Relaxed structures from a DFT study of the aqueous cleavage of the Si-O bond of Si(OH)3-OAs(OH)2 (a cluster model of arsenic-doped oxide) by HF2⁻; 3 further explicit waters

They can include metastable forms and fragments. Learned potentials proposed many of the starting structures.

The reactants' complex (1 As, 2 F, 12 H, 9 O and 1 Si atoms, charge -1, singlet), relaxed in B3LYP-D4 in a continuum of water:
25
pbc="F F F"
O -1.573 1.606 -2.194
As -0.149 0.575 -2.47
O -0.923 -0.981 -1.878
O 0.706 1.021 -0.929
Si 1.802 0.539 0.176
O 3.314 0.444 -0.449
O 1.512 -0.985 0.704
O 1.784 1.63 1.392
F -0.593 -1.103 2.148
F -2.414 1.676 0.285
O -0.723 1.604 2.387
O -2.216 -0.742 0.359
O 0.982 -2.817 -1.291
H -1.873 1.644 -1.238
H -0.236 -1.699 -1.797
H 3.654 1.201 -0.949
H 0.71 -1.093 1.302
H 0.886 1.758 1.805
H -2.362 0.303 0.361
H -1.34 1.76 1.632
H -0.718 0.623 2.475
H -1.54 -0.942 1.133
H -1.718 -0.907 -0.512
H 1.734 -2.875 -1.9
H 1.292 -2.241 -0.551

The products' complex (1 As, 2 F, 12 H, 9 O and 1 Si atoms, charge -1, singlet), relaxed in B3LYP-D4 in a continuum of water:
25
pbc="F F F"
O -1.371 -0.478 2.705
As 0.192 -1.19 2.23
O -0.393 -1.978 0.67
O 0.902 0.311 1.473
Si -0.398 0.443 -2.187
O -0.458 2.037 -1.873
O -1.367 -0.39 -1.178
O 1.084 -0.175 -2.326
F -1.04 0.318 -3.662
F 2.593 -0.403 -0.338
O 1.954 -2.937 -0.346
O -0.311 2.58 0.749
O -2.643 1.052 0.843
H -1.821 0.066 1.998
H 0.386 -2.462 0.283
H -0.383 2.325 -0.924
H -0.97 -1.018 -0.498
H 1.707 -0.238 -1.525
H 1.604 0.053 0.798
H 2.307 -2.006 -0.321
H 2.469 -3.426 0.313
H 0.137 3.363 1.1
H 0.185 1.786 1.091
H -2.349 0.562 0.044
H -2.016 1.803 0.882

An intermediate (1 As, 2 F, 12 H, 9 O and 1 Si atoms, charge -1, singlet), relaxed in B3LYP-D4 in a continuum of water:
25
pbc="F F F"
O -0.557 2.415 -2.062
As 0.785 1.312 -1.607
O -0.041 -0.222 -2.192
O 0.314 1.185 0.127
Si 0.965 0.203 1.322
O 1.971 0.897 2.47
O 2.349 -0.336 0.378
O 0.404 -1.391 1.409
F -0.43 0.633 2.325
F -2.85 2.307 -0.586
O -1.73 -1.529 -0.418
O -2.746 0.518 0.976
O 2.09 -1.934 -1.787
H -1.37 2.301 -1.514
H 0.649 -0.933 -2.193
H 1.493 1.327 3.194
H 3.083 0.292 0.331
H 1.033 -2.022 1.031
H -2.804 1.519 0.124
H -1.034 -1.654 0.265
H -1.243 -1.046 -1.127
H -1.949 0.648 1.545
H -2.498 -0.28 0.425
H 1.865 -2.819 -1.466
H 2.249 -1.393 -0.968

An intermediate (1 As, 2 F, 12 H, 9 O and 1 Si atoms, charge -1, singlet), relaxed in B3LYP-D4 in a continuum of water:
25
pbc="F F F"
O 1.956 2.089 1.399
As 1.935 0.455 0.678
O 2.239 1.013 -1.012
O 0.068 0.326 0.519
Si -1.328 1.467 -0.239
O -2.385 0.905 0.898
O -0.297 2.733 0.158
O -1.174 0.688 -1.69
F -2.492 2.521 -0.876
F -0.497 -2.061 0.891
O 0.961 -0.953 -2.41
O 1.121 -3.122 -0.818
O -1.868 -1.018 2.841
H 1.189 2.584 1.006
H 1.906 0.317 -1.634
H -2.098 0.281 1.6
H -0.632 3.605 -0.1
H -0.43 0.063 -1.826
H -0.191 -0.664 0.645
H 1.02 -1.192 -3.347
H 1.064 -1.798 -1.895
H 0.511 -2.768 -0.111
H 1.991 -3.184 -0.397
H -1.325 -1.536 2.19
H -1.244 -0.751 3.532
